Relaxed structures from a DFT study of the asymmetric 48.6° grain boundary (2 -5 0)/(-14 -1 8) (Σ87) in CsCl-type RuAl

They can include metastable forms and reference structures, such as a clean host or a free molecule. Learned potentials proposed many of the starting structures, and made any amorphous part.

A form of the boundary (164 Al and 164 Ru atoms), relaxed in r2SCAN:
328
Lattice="8.9491 0 0.004 0 16.0641 0.0088 -4.1141 -5.5684 30.96" pbc="T T T"
Ru 0 0 0
Ru 2.999 0.019 0.006
Al 1.481 4.697 0.248
Al 4.491 4.691 0.242
Al 7.466 4.695 0.248
Ru 0.002 9.424 0.571
Ru 2.975 9.426 0.576
Ru 5.961 9.43 0.569
Al 4.481 14.132 0.847
Al 1.48 14.133 0.852
Al 7.458 14.135 0.852
Ru 5.985 2.749 1.079
Ru -0.002 2.757 1.091
Ru 2.98 2.762 1.087
Al 1.48 7.46 1.351
Al 4.483 7.474 1.364
Al 7.45 7.476 1.37
Ru -0.014 12.199 1.697
Ru 2.978 12.206 1.7
Ru 5.965 12.197 1.697
Al 7.475 0.821 1.939
Al 1.497 0.832 1.955
Al 4.47 0.833 1.954
Ru -0.006 5.534 2.197
Ru 2.985 5.52 2.165
Ru 5.974 5.534 2.183
Al 1.459 10.27 2.516
Al 4.474 10.261 2.512
Al 7.459 10.253 2.514
Ru 0.006 14.955 2.791
Ru 2.985 14.95 2.775
Ru 5.969 14.962 2.795
Al 1.453 3.585 3.01
Al 4.527 3.568 2.972
Al 7.466 3.6 3.04
Ru 0.006 8.286 3.305
Ru 2.951 8.303 3.269
Ru 5.957 8.298 3.323
Al 4.508 13.046 3.649
Al 1.45 13.044 3.654
Al 7.445 13.046 3.665
Ru 0.006 1.664 3.905
Ru 2.982 1.691 3.903
Ru 6.002 1.66 3.861
Al 1.538 6.349 4.108
Al 4.43 6.377 4.093
Al 7.453 6.377 4.135
Ru 2.935 11.129 4.424
Ru -0.025 11.109 4.51
Ru 5.976 11.083 4.48
Al 1.499 -0.262 4.719
Al 4.457 -0.252 4.714
Al 7.51 -0.288 4.693
Ru 3.035 4.374 4.861
Ru 0.001 4.447 5.001
Ru 5.945 4.466 4.965
Al 4.337 9.154 5.132
Al 1.475 9.145 5.206
Al 7.507 9.113 5.181
Ru 2.992 13.888 5.533
Al 4.564 2.518 5.748
Ru -0.049 13.86 5.653
Ru 5.987 13.901 5.714
Al 1.456 2.511 5.848
Al 7.52 2.535 5.827
Ru 0.082 7.205 6.094
Ru 5.821 7.281 6.092
Ru 3.008 7.232 6.213
Al 4.439 11.954 6.287
Al 1.423 11.97 6.466
Al 7.443 11.95 6.518
Ru 6.079 0.543 6.577
Ru 2.981 0.658 6.718
Al 1.651 5.117 6.664
Ru 0.05 0.533 6.752
Al 7.356 5.39 6.784
Al 4.425 5.239 6.856
Ru 5.894 9.872 6.957
Ru 2.886 9.982 7.096
Ru -0.14 9.96 7.308
Al 1.568 14.65 7.364
Al 4.456 -1.231 7.528
Ru 6.199 3.52 7.814
Al 7.541 14.64 7.812
Ru 7.411 7.983 7.87
Al 4.721 1.589 8.176
Ru 0.197 3.521 8.191
Al 1.726 8.211 8.272
Ru 3.093 12.817 8.257
Al 7.474 1.399 8.474
Al 0.15 6.077 8.473
Ru 5.855 12.728 8.458
Ru 4.627 8.045 8.606
Al 1.226 1.226 8.798
Ru 2.611 5.847 8.783
Al 4.329 10.616 8.809
Ru -0.273 12.487 8.861
Ru 6.773 10.278 9.248
Al 2.854 3.356 9.291
Al 4.978 5.528 9.528
Ru 1.131 -1.272 9.724
Ru 3.361 0.682 9.806
Al 0.139 9.985 9.908
Ru 7.375 5.212 9.965
Ru 5.368 2.975 10.099
Al 6.857 7.711 10.084
Al 1.921 12.167 10.231
Al 3.847 -1.746 10.253
Ru 2.555 9.657 10.341
Ru 0.45 7.485 10.358
Al 5.827 0.465 10.512
Ru 6.489 14.061 10.547
Al -1.036 2.849 10.627
Ru -0.566 0.247 10.731
Ru 4.538 11.957 10.736
Al 0.963 4.941 10.756
Al 2.952 7.208 10.93
Ru 1.37 2.446 11.11
Al 4.979 9.407 11.17
Al 6.998 11.684 11.336
Ru 3.433 4.665 11.379
Al -0.098 13.753 11.567
Ru 5.351 6.889 11.658
Al 1.941 -0.003 11.802
Al 3.823 2.143 11.942
Ru -1.494 9.187 11.875
Ru 0.467 11.315 11.995
Al 5.928 4.445 12.115
Ru 2.422 13.562 12.205
Al -1.061 6.609 12.287
Ru 4.42 -0.34 12.358
Ru 6.386 1.926 12.513
Al 1.015 8.855 12.451
Al 2.951 11.04 12.611
Ru -0.549 4.154 12.695
Al 4.955 13.304 12.807
Al 6.923 -0.569 12.898
Ru 1.441 6.356 12.877
Al -0.082 1.636 13.091
Ru 3.456 8.575 13.065
Al 1.924 3.858 13.313
Ru 5.44 10.809 13.26
Ru -1.548 13.02 13.445
Ru 0.412 -0.837 13.627
Al 3.895 6.07 13.575
Ru 2.385 1.385 13.844
Al 5.915 8.312 13.774
Ru 4.398 3.582 14.007
Al -1.039 10.537 13.98
Al 0.928 12.734 14.128
Ru 6.396 5.818 14.205
Al 2.91 -1.115 14.308
Ru -0.541 8.029 14.382
Al 4.887 1.092 14.461
Al 6.892 3.321 14.638
Ru 1.45 10.246 14.561
Ru 3.434 12.451 14.729
Al -0.055 5.538 14.831
Ru 5.425 -1.393 14.901
Al 1.947 7.747 15.001
Ru -1.558 0.819 15.057
Al 3.94 9.966 15.193
Ru 0.428 3.031 15.26
Al 5.907 12.183 15.393
Ru 2.424 5.256 15.482
Al -1.059 -1.67 15.572
Ru 4.42 7.482 15.705
Al 0.908 0.547 15.772
Ru 6.407 9.693 15.908
Al 2.902 2.765 15.964
Al 4.904 4.975 16.134
Ru -0.576 11.905 16.064
Ru 1.415 -1.939 16.236
Al -2.043 7.192 16.327
Ru 3.399 0.266 16.404
Al -0.038 9.42 16.504
Ru 5.39 2.484 16.583
Al 1.939 11.627 16.657
Al 3.921 -2.222 16.837
Ru -1.547 4.695 16.76
Al 5.888 -0.025 16.985
Ru 0.451 6.93 16.957
Ru 2.464 9.128 17.121
Al -1.066 2.201 17.191
Ru 4.437 11.349 17.338
Al 0.954 4.443 17.39
Ru 6.397 -2.507 17.52
Ru -0.591 -0.296 17.704
Al 2.925 6.655 17.652
Ru 1.393 1.937 17.9
Al 4.93 8.876 17.874
Ru 3.408 4.156 18.088
Al -2.074 11.082 18.067
Al -0.107 -2.791 18.158
Ru 5.398 6.359 18.27
Al 1.898 -0.528 18.354
Al 3.833 1.657 18.514
Ru -1.538 8.586 18.451
Ru 0.428 10.852 18.607
Al 5.909 3.904 18.678
Ru 2.427 -3.05 18.76
Al -1.08 6.067 18.85
Ru 4.382 -0.803 18.97
Al 1.026 8.369 19.023
Ru 6.343 1.326 19.09
Al 2.908 10.515 19.163
Ru -0.503 3.624 19.306
Al 4.946 -3.241 19.398
Al -2.149 -1.172 19.629
Ru 1.416 5.848 19.586
Al -0.131 1.105 19.794
Ru 3.479 8.067 19.855
Al 1.897 3.304 20.035
Ru 0.311 -1.444 20.229
Al 3.885 5.572 20.209
Ru 5.415 10.266 20.234
Al 5.884 7.664 20.338
Ru -1.64 -3.549 20.418
Al -0.978 10.048 20.453
Ru 2.294 0.856 20.624
Ru 4.399 3.027 20.607
Al 2.927 -1.655 20.734
Al 1.002 12.258 20.712
Al -2.008 2.801 20.881
Ru -0.519 7.538 20.866
Ru -2.527 5.3 21
Al 4.71 0.527 21.057
Ru 1.488 9.831 21.159
Ru 3.718 11.784 21.241
Al -0.129 4.985 21.437
Ru -1.924 0.234 21.717
Al 1.995 7.156 21.674
Ru 5.122 -1.975 22.104
Al 0.52 -0.104 22.156
Ru 2.238 4.666 22.182
Al 3.623 9.287 22.167
Ru 0.222 2.468 22.359
Ru -1.006 -2.215 22.507
Al 4.699 4.436 22.491
Al -2.625 9.113 22.491
Ru 1.755 -2.305 22.708
Al 3.123 2.301 22.693
Ru 4.652 6.991 22.774
Al 0.128 8.924 22.789
Ru -2.563 2.53 23.095
Al -2.692 -4.128 23.153
Ru -1.35 6.993 23.151
Al 0.393 11.744 23.437
Al 3.281 -4.138 23.601
Ru 4.989 0.552 23.657
Ru 1.963 0.531 23.869
Ru -1.046 0.64 24.008
Al 0.424 5.273 24.109
Al -2.507 5.123 24.18
Ru 1.868 9.855 24.247
Ru 4.798 9.98 24.212
Al 3.197 5.396 24.301
Al -2.594 -1.438 24.447
Ru -1.231 9.969 24.388
Al 3.426 -1.458 24.499
Al 0.41 -1.441 24.678
Ru 1.841 3.28 24.752
Ru -0.972 3.232 24.873
Ru 4.767 3.307 24.871
Al -2.672 7.978 25.138
Al 3.393 8.002 25.116
Al 0.285 7.995 25.217
Ru -1.138 -3.388 25.251
Ru 4.898 -3.348 25.312
Ru 1.857 -3.376 25.432
Al -2.658 1.4 25.783
Al 0.512 1.359 25.833
Al 3.374 1.368 25.759
Ru -1.097 6.046 25.999
Ru 4.847 6.066 25.963
Ru 1.814 6.138 26.104
Al 3.349 10.775 26.246
Al -2.662 10.801 26.272
Al 0.391 10.764 26.251
Ru -1.128 -0.571 26.485
Ru 1.914 -0.616 26.541
Ru 4.874 -0.596 26.455
Al -2.605 4.136 26.83
Al 0.419 4.136 26.872
Al 3.311 4.164 26.856
Ru 1.867 8.822 27.062
Ru 4.843 8.849 27.06
Ru -1.153 8.853 27.104
Al -2.596 -2.533 27.3
Al 0.341 -2.534 27.316
Al 3.398 -2.532 27.311
Ru -1.108 2.214 27.641
Ru 1.898 2.209 27.696
Ru 4.843 2.227 27.66
Al -2.618 6.912 27.925
Al 0.322 6.945 27.993
Al 3.396 6.928 27.955
Ru -1.121 -4.449 28.17
Ru 1.863 -4.437 28.19
Ru 4.842 -4.442 28.174
Al 3.39 0.243 28.449
Al -2.61 0.259 28.451
Al 0.375 0.252 28.453
Ru -1.126 4.978 28.782
Ru 1.863 4.993 28.8
Ru 4.855 4.978 28.768
Al -2.626 9.692 29.026
Al 0.379 9.68 29.011
Al 3.352 9.681 29.01
Ru -1.116 -1.685 29.268
Ru 1.871 -1.693 29.265
Ru 4.862 -1.687 29.268
Al -2.601 3.037 29.594
Al 0.365 3.039 29.6
Al 3.369 3.053 29.613
Ru -1.137 7.763 29.886
Ru 1.868 7.751 29.877
Ru 4.851 7.756 29.874
Al -2.609 -3.622 30.113
Al 0.368 -3.62 30.118
Al 3.369 -3.62 30.113
Ru -1.113 1.083 30.396
Ru 1.873 1.086 30.389
Ru 4.847 1.089 30.394
Al -2.617 5.817 30.717
Al 0.358 5.821 30.723
Al 3.368 5.816 30.717
Ru 1.85 10.494 30.959

A form of the boundary (164 Al and 164 Ru atoms), relaxed in r2SCAN:
328
Lattice="8.9491 0 0.0007 0 16.0641 0.0097 -1.8553 3.6431 30.8821" pbc="T T T"
Al 2.997 8.035 0.006
Ru 1.491 12.743 0.285
Ru 4.463 12.739 0.277
Ru 7.454 12.738 0.287
Al 5.962 1.383 0.549
Al 0.002 1.387 0.551
Al 2.988 1.393 0.559
Ru 1.501 6.089 0.829
Ru 4.481 6.091 0.842
Ru 7.458 6.091 0.834
Al 0.003 10.799 1.106
Al 2.985 10.797 1.107
Al 5.949 10.795 1.093
Ru 1.488 15.503 1.382
Ru 4.468 15.509 1.382
Ru 7.446 15.504 1.381
Al 2.999 4.143 1.655
Al -0.004 4.159 1.673
Al 5.972 4.161 1.682
Ru 1.498 8.867 1.94
Ru 7.45 8.86 1.936
Ru 4.482 8.871 1.961
Al -0.009 13.577 2.227
Al 2.999 13.574 2.231
Al 5.934 13.583 2.226
Ru 1.479 2.213 2.483
Ru 4.489 2.21 2.486
Ru 7.452 2.212 2.482
Al 0.024 6.906 2.737
Al 3.001 6.931 2.769
Al 5.958 6.913 2.774
Ru 1.496 11.634 3.037
Ru 4.485 11.625 3.049
Ru 7.423 11.628 3.023
Al -0.026 16.327 3.293
Al 2.992 16.347 3.306
Al 5.936 16.343 3.323
Ru 1.535 4.977 3.593
Ru 4.474 4.977 3.641
Ru 7.456 4.989 3.634
Al -0.037 9.711 3.864
Al 2.994 9.729 3.909
Al 6.007 9.707 3.923
Ru 7.398 14.421 4.149
Ru 1.515 14.418 4.159
Ru 4.46 14.43 4.227
Al 3.03 3.012 4.373
Al 5.974 3.047 4.442
Al -0.061 3.06 4.429
Ru 7.51 7.727 4.65
Ru 1.501 7.787 4.686
Ru 4.488 7.775 4.724
Al -0.089 12.481 4.865
Al 3.038 12.462 4.952
Al 5.942 12.459 5.001
Ru 1.45 1.103 5.209
Ru 7.424 1.109 5.241
Ru 4.435 1.093 5.297
Al 0.108 5.828 5.459
Al 5.915 5.816 5.562
Al 3.077 5.896 5.607
Ru 1.368 10.59 5.793
Ru 4.527 10.529 5.927
Ru 7.538 10.594 6.017
Al -0.025 15.288 5.991
Ru 1.598 3.894 6.227
Al 5.92 15.263 6.219
Al 3.004 15.267 6.256
Al 6.113 8.487 6.448
Ru 4.461 3.831 6.491
Ru 7.367 3.899 6.536
Al 2.924 8.697 6.516
Al -0.031 8.588 6.64
Ru 1.404 13.346 6.695
Ru 7.443 13.338 6.838
Al 2.783 1.832 7.067
Al 5.931 1.793 7.11
Al -0.023 2.032 7.086
Ru 4.47 13.348 7.113
Ru 7.583 6.485 7.326
Al 2.86 11.518 7.45
Ru 1.699 6.867 7.535
Ru 4.58 6.962 7.89
Al 0.385 4.787 8.027
Ru 7.645 16.161 8.027
Al 6.339 11.598 8.075
Ru 1.378 16.083 8.17
Al 4.623 9.517 8.285
Ru 2.964 4.697 8.412
Ru 0.214 11.401 8.493
Ru 7.091 9.219 8.615
Al -0.083 13.98 8.605
Ru 4.276 16.031 8.639
Al 5.616 4.778 8.675
Al 4.059 2.492 9.032
Ru 2.366 13.674 9.031
Al 0.532 8.922 9.375
Ru 6.41 2.233 9.463
Al 7.394 6.864 9.573
Al 4.708 13.546 9.711
Ru 7.829 4.283 9.753
Ru 2.959 8.641 9.838
Ru 0.971 6.42 9.913
Al 2.475 11.142 9.855
Al -0.207 1.688 10.038
Ru 5.01 10.994 10.14
Al 6.533 15.67 10.062
Ru 7.113 13.132 10.163
Al 1.552 3.981 10.388
Al 3.495 6.27 10.398
Ru 2.22 1.499 10.454
Ru 0.206 15.365 10.539
Al 5.485 8.464 10.641
Al 7.527 10.691 10.718
Ru 4.104 3.855 10.967
Al 0.616 12.841 10.963
Al 2.683 15.172 11.084
Ru 5.92 5.945 11.188
Ru 8.002 8.233 11.382
Al 4.661 17.366 11.356
Ru 0.99 10.351 11.493
Ru 3.097 12.666 11.656
Al 6.521 3.477 11.759
Ru 5.078 14.85 11.811
Al -0.495 5.686 11.882
Al 1.548 7.889 11.962
Ru 7.117 17.054 12.026
Al 3.518 10.098 12.108
Ru 0.073 3.172 12.197
Al 5.585 12.368 12.259
Ru 2.044 5.418 12.419
Al 7.561 14.525 12.433
Ru 4.021 7.634 12.564
Al 0.663 16.785 12.628
Ru 6.014 9.868 12.728
Al 2.57 2.916 12.814
Ru 8.03 12.061 12.877
Ru 1.115 14.291 13.055
Al 4.505 5.155 13.153
Ru 3.112 16.519 13.24
Al 6.494 7.371 13.269
Ru 5.029 2.653 13.547
Al -0.458 9.594 13.476
Al 1.564 11.79 13.566
Ru 7.001 4.89 13.781
Al 3.582 14.035 13.778
Ru 0.052 7.093 13.928
Al 5.577 16.242 13.949
Ru 2.047 9.299 14.061
Al 7.527 2.387 14.185
Ru 4.057 11.522 14.213
Al 0.544 4.586 14.351
Ru 6.059 13.748 14.389
Al 2.54 6.811 14.545
Ru 8.055 15.95 14.564
Al 4.531 9.033 14.696
Ru 1.071 2.102 14.766
Al 6.544 11.245 14.846
Ru 3.012 4.304 15.003
Al -0.404 13.446 14.988
Ru 5.022 6.549 15.209
Al 1.607 15.68 15.182
Al 3.548 1.831 15.44
Ru 7.006 8.749 15.361
Ru 0.09 10.977 15.519
Al 5.49 4.046 15.698
Ru 2.074 13.177 15.671
Al 7.501 6.28 15.892
Ru 4.084 15.422 15.877
Al 0.552 8.481 16.034
Ru 6.026 17.623 16.114
Al 2.565 10.693 16.184
Ru -0.959 3.776 16.316
Al 4.557 12.915 16.335
Ru 1.037 5.978 16.491
Al 6.553 15.14 16.529
Ru 3.039 8.204 16.667
Al -0.431 17.339 16.695
Ru 5.05 10.427 16.819
Al 1.519 3.483 16.931
Ru 7.044 12.632 16.952
Al 3.514 5.691 17.102
Ru 0.095 14.836 17.099
Al 5.532 7.936 17.314
Ru 2.068 17.073 17.333
Al 7.555 10.132 17.404
Ru 3.985 3.207 17.64
Al 0.602 12.354 17.611
Al 2.591 14.571 17.727
Ru 5.981 5.435 17.825
Ru -0.934 7.665 18.003
Al 4.526 16.81 18.066
Ru 1.083 9.858 18.152
Al 6.433 2.941 18.252
Ru 3.076 12.091 18.316
Al -0.465 5.201 18.447
Ru 5.052 14.308 18.461
Al 1.512 7.358 18.621
Ru 7.023 16.553 18.683
Al 3.578 9.628 18.772
Ru -0.02 2.671 18.854
Al 5.548 11.837 18.918
Al 7.591 14.04 18.998
Ru 2.018 4.875 19.069
Al 0.575 16.249 19.121
Ru 4 7.06 19.224
Ru 6.106 9.375 19.387
Al 2.435 2.36 19.524
Ru -0.906 11.493 19.498
Ru 1.177 13.781 19.692
Al 4.413 4.554 19.796
Al 6.48 6.884 19.917
Ru 2.993 15.871 19.913
Al -0.431 9.034 20.162
Al 1.611 11.262 20.239
Ru 6.891 4.361 20.341
Ru 4.876 18.227 20.426
Al 3.601 13.455 20.482
Al 5.544 15.744 20.492
Ru -0.017 6.593 20.717
Ru 2.086 8.732 20.74
Al 0.563 4.056 20.818
Al 7.304 18.037 20.842
Al 4.622 8.584 21.025
Ru 4.138 11.085 21.042
Ru 6.126 13.306 20.967
Ru -0.733 15.443 21.127
Al 2.389 6.179 21.169
Al -0.297 12.862 21.307
Ru 0.686 17.493 21.418
Al 6.565 10.803 21.505
Ru 4.73 6.052 21.849
Al 3.037 17.234 21.848
Ru 2.82 3.695 22.241
Al 1.481 14.948 22.205
Al 7.18 5.745 22.275
Ru 0.006 10.507 22.265
Ru 6.882 8.325 22.387
Ru 4.132 15.029 22.468
Al 2.474 10.209 22.595
Ru 5.718 3.643 22.71
Al 0.758 8.128 22.805
Ru -0.548 3.565 22.853
Al 6.711 14.938 22.853
Ru 2.516 12.764 22.99
Ru 5.397 12.859 23.345
Al 4.236 8.208 23.43
Ru -0.487 13.24 23.554
Ru 2.627 6.378 23.767
Al 7.12 17.694 23.794
Al 1.166 17.933 23.77
Al 4.313 17.894 23.813
Ru -0.346 6.388 24.042
Ru 5.693 6.38 24.185
Al 7.128 11.138 24.24
Ru -0.27 15.827 24.344
Al 4.172 11.028 24.364
Al 0.984 11.239 24.432
Ru 2.635 15.894 24.389
Al 4.093 4.458 24.624
Al 1.177 4.462 24.661
Ru 5.499 15.832 24.653
Al 7.121 4.438 24.889
Ru -0.442 9.131 24.863
Ru 2.569 9.197 24.953
Ru 5.728 9.136 25.087
Al 4.019 13.83 25.273
Al 1.182 13.91 25.318
Al 6.988 13.897 25.421
Ru -0.328 18.617 25.639
Ru 2.661 18.633 25.583
Ru 5.646 18.623 25.671
Al 1.154 7.267 25.879
Al 4.058 7.264 25.928
Al 7.185 7.245 26.015
Ru 5.595 11.939 26.194
Ru -0.414 11.999 26.23
Ru 2.608 11.951 26.156
Al 1.122 16.679 26.438
Al 4.067 16.714 26.507
Al 7.158 16.666 26.451
Ru -0.302 5.305 26.731
Ru 2.637 5.296 26.653
Ru 5.581 5.308 26.721
Al 1.09 10.019 26.957
Al 4.102 9.996 26.971
Al 7.133 10.014 27.016
Ru -0.359 14.737 27.246
Ru 2.622 14.749 27.239
Ru 5.562 14.748 27.287
Al 1.16 3.383 27.557
Al 4.104 3.379 27.574
Al 7.123 3.399 27.587
Ru 2.612 8.101 27.831
Ru 5.6 8.092 27.843
Ru -0.327 8.098 27.857
Al 1.138 12.813 28.106
Al 4.095 12.795 28.111
Al 7.072 12.82 28.143
Ru -0.355 17.514 28.398
Ru 2.607 17.516 28.394
Ru 5.618 17.513 28.397
Al 4.097 6.152 28.649
Al 1.163 6.143 28.654
Al 7.106 6.148 28.653
Ru -0.354 10.866 28.944
Ru 2.614 10.854 28.919
Ru 5.598 10.859 28.94
Al 1.124 15.565 29.198
Al 4.097 15.582 29.225
Al 7.1 15.567 29.207
Ru -0.35 4.222 29.499
Ru 2.628 4.217 29.498
Ru 5.608 4.223 29.498
Al 1.147 8.93 29.787
Al 4.112 8.929 29.773
Al 7.093 8.927 29.774
Ru -0.362 13.635 30.046
Ru 2.615 13.634 30.038
Ru 5.596 13.637 30.051
Al 1.134 18.343 30.331
Al 4.109 18.333 30.321
Al 7.095 18.339 30.329
Ru -0.358 6.987 30.593
Ru 2.634 6.987 30.603
Ru 5.605 6.983 30.595
Al -1.855 11.675 30.882
Al 4.099 11.691 30.874
